Crystal record: Mg2TiCuZn2CdSi2 (Amm2)

Mg2TiCuZn2CdSi2 was modelled from Sc3CuZn3Si2 (P-62m; itself a constructed crystal) by replacing 33.3% of the Zn by Cd in an ordered pattern, then replacing Sc by Mg, then replacing 33.3% of the Mg by Ti in an ordered pattern.

How was it computed?
r2SCAN: meta-GGA DFT (VASP), gave the structure
PET-MAD-S 1.6: machine-learned potential, relaxed for itself

Computing times, on virtual CPUs of a shared Intel Xeon server
Method | k-points | One run
r2SCAN (VASP) | 6×6×8 | not given
r2SCAN (GPAW) | 6×6×8 | 3.3 min on 8 CPUs
rSCAN (VASP) | 6×6×8 | not given
PET-MAD-S 1.6 | n/a | under 1 s on 1 CPU
One run is the wall time to compute the 9-atom cell from scratch, at fixed geometry with those k-points, plus any analysis of its bands, orbitals and charges, which differs between methods.

The density of states is a broadened average over interpolated bands, and can be 20% or more from the value at the Fermi level itself.

Where are the atoms?
data_Mg2TiCuZn2CdSi2
_symmetry_space_group_name_H-M 'Amm2'
_symmetry_Int_Tables_number 38
_cell_length_a 3.957
_cell_length_b 10.857
_cell_length_c 6.814
_cell_angle_alpha 90
_cell_angle_beta 90
_cell_angle_gamma 90
loop_
_atom_site_label
_atom_site_fract_x
_atom_site_fract_y
_atom_site_fract_z
Si1 0.5 0.1658 0.4854
Ti1 0 0 0.4205
Mg1 0 0.2878 0.2754
Cu1 0 0 0.0304
Cd1 0.5 0 0.7669
Zn1 0.5 0.1223 0.1303

What does the calculation predict?
Method | Formation energy (eV/atom) | Volume per atom (Å³) | Bulk modulus (GPa) | Density of states within 0.4 eV of E_F (states/eV per atom)
r2SCAN | −0.146 | 16.27 | n/a | 0.30
PET-MAD-S 1.6 | −0.153 | 16.33 | 88 | n/a

It has no band gap in r2SCAN.

What is known of its stability?
At 0 K, PET-MAD-S 1.6 finds no imaginary vibration in a supercell of 72 atoms. Its r2SCAN energy of mixing from Mg3CuZn2CdSi2 and Ti3CuZn2CdSi2 in the Amm2 structure is −24 meV/atom.